Relaxed structures: Pnma LaScO3(100) on I-42d CuInS2(110)

2 cells of LaScO3(100) on 2 of CuInS2(110), with [010] along [1-10]; the film is strained by −2.1% and −3.8% in the plane and +2.6% along its normal. The learned potential PET-MAD placed the film on the substrate, for up to three pairs of terminations. DFT then relaxed up to 6 Å on each side of the interface, with the rest of the substrate held and the rest of the film rigid, and the same atoms of each slab alone.

The strained slab of Pnma LaScO3(100) alone (28 La, 84 O and 28 Sc atoms), relaxed in r2SCAN+rVV10:
140
Lattice="4.4591 6.3681 0 -9.0945 6.3681 0 0 0 33.6" pbc="T T F"
O 0.11 2.829 7
O 2.201 5.816 7
O -4.437 6.013 7
O -2.346 9 7
O -1.381 6.098 7.53
O -5.928 9.282 7.53
La -1.741 1.605 7.63
La -6.289 4.79 7.63
O -4.272 3.377 7.887
Sc -3 4.975 7.94
O -8.819 6.561 7.887
Sc -0.879 8.004 7.939
Sc -7.548 8.159 7.94
Sc -5.426 11.188 7.939
La 0.434 4.827 8.153
La -4.113 8.011 8.153
O -1.811 3.585 9.113
O -6.358 6.769 9.113
O 0.834 7.362 9.113
O -3.713 10.546 9.113
O 0.944 2.54 9.697
O 2.758 5.131 9.697
O -3.604 5.724 9.697
O -1.789 8.315 9.697
La -3.95 3.151 10.505
La -8.497 6.335 10.505
O 0.013 5.122 10.665
O -4.534 8.306 10.665
Sc 1.566 6.404 10.85
Sc -2.982 9.588 10.85
Sc -0.661 3.226 10.85
Sc -5.208 6.41 10.85
O -1.308 1.302 11.009
O -5.855 4.486 11.009
La -1.86 6.433 11.217
La -6.408 9.617 11.217
O -2.236 3.838 12.073
O -6.783 7.022 12.073
O 0.453 7.673 12.074
O -4.094 10.857 12.074
O 0.487 2.9 12.625
O 2.268 5.434 12.622
O -4.061 6.084 12.625
O -2.28 8.618 12.622
La -1.811 1.655 13.509
La -6.359 4.84 13.509
O -1.348 6.074 13.618
O -5.896 9.258 13.618
Sc -2.92 4.803 13.829
Sc -7.467 7.987 13.829
Sc -0.689 7.986 13.827
Sc -5.236 11.17 13.827
O 0.06 0.344 14.037
O -4.488 3.529 14.037
La 0.524 4.766 14.142
La -4.023 7.95 14.142
O -1.773 3.524 15.023
O -6.321 6.708 15.023
O 0.908 7.349 15.021
O -3.639 10.533 15.021
O 0.95 2.574 15.599
O 2.726 5.113 15.595
O -3.597 5.758 15.599
O -1.822 8.297 15.595
La -3.978 3.173 16.482
La -8.525 6.357 16.482
O 0.016 5.122 16.583
O -4.531 8.306 16.583
Sc -0.645 3.211 16.794
Sc -5.192 6.395 16.794
Sc 1.586 6.396 16.791
Sc -2.961 9.58 16.791
O -1.303 1.299 17.003
O -5.851 4.483 17.003
La -1.857 6.432 17.111
La -6.405 9.617 17.111
O -2.24 3.845 17.996
O -6.787 7.029 17.996
O 0.445 7.676 17.995
O -4.102 10.86 17.995
O 0.487 2.9 18.561
O 2.268 5.434 18.558
O -4.061 6.084 18.561
O -2.28 8.618 18.558
La -1.811 1.655 19.445
La -6.359 4.84 19.445
O -1.348 6.074 19.554
O -5.896 9.258 19.554
Sc -2.92 4.803 19.765
Sc -7.467 7.987 19.765
Sc -0.689 7.986 19.763
Sc -5.236 11.17 19.763
O 0.06 0.344 19.973
O -4.488 3.529 19.973
La 0.524 4.766 20.077
La -4.023 7.95 20.077
O -1.773 3.524 20.959
O -6.321 6.708 20.959
O 0.908 7.349 20.957
O -3.639 10.533 20.957
O 0.95 2.574 21.535
O 2.726 5.113 21.531
O -3.597 5.758 21.535
O -1.822 8.297 21.531
La -3.981 3.176 22.37
La -8.528 6.36 22.37
O 0.016 5.123 22.552
O -4.532 8.307 22.552
Sc -0.63 3.196 22.74
Sc -5.177 6.38 22.74
Sc 1.606 6.387 22.739
Sc -2.942 9.571 22.739
O -1.294 1.294 22.944
O -5.841 4.478 22.944
La -1.885 6.454 23.076
La -6.432 9.638 23.076
O -2.248 3.874 23.883
O -6.796 7.058 23.883
O 0.413 7.674 23.881
O -4.135 10.858 23.881
O 0.52 2.855 24.483
O 2.319 5.421 24.479
O -4.027 6.039 24.483
O -2.228 8.605 24.479
La -1.726 1.598 25.457
La -6.274 4.782 25.457
Sc -2.844 4.634 25.628
O -1.515 6.195 25.64
Sc -7.391 7.819 25.628
Sc -0.502 7.976 25.627
O -6.062 9.379 25.64
Sc -5.049 11.16 25.627
La 0.429 4.833 25.962
La -4.118 8.017 25.962
O 0.084 0.329 26.056
O -4.464 3.513 26.056
O -1.411 3.596 26.594
O -5.958 6.78 26.594
O 0.961 6.981 26.593
O -3.586 10.165 26.593
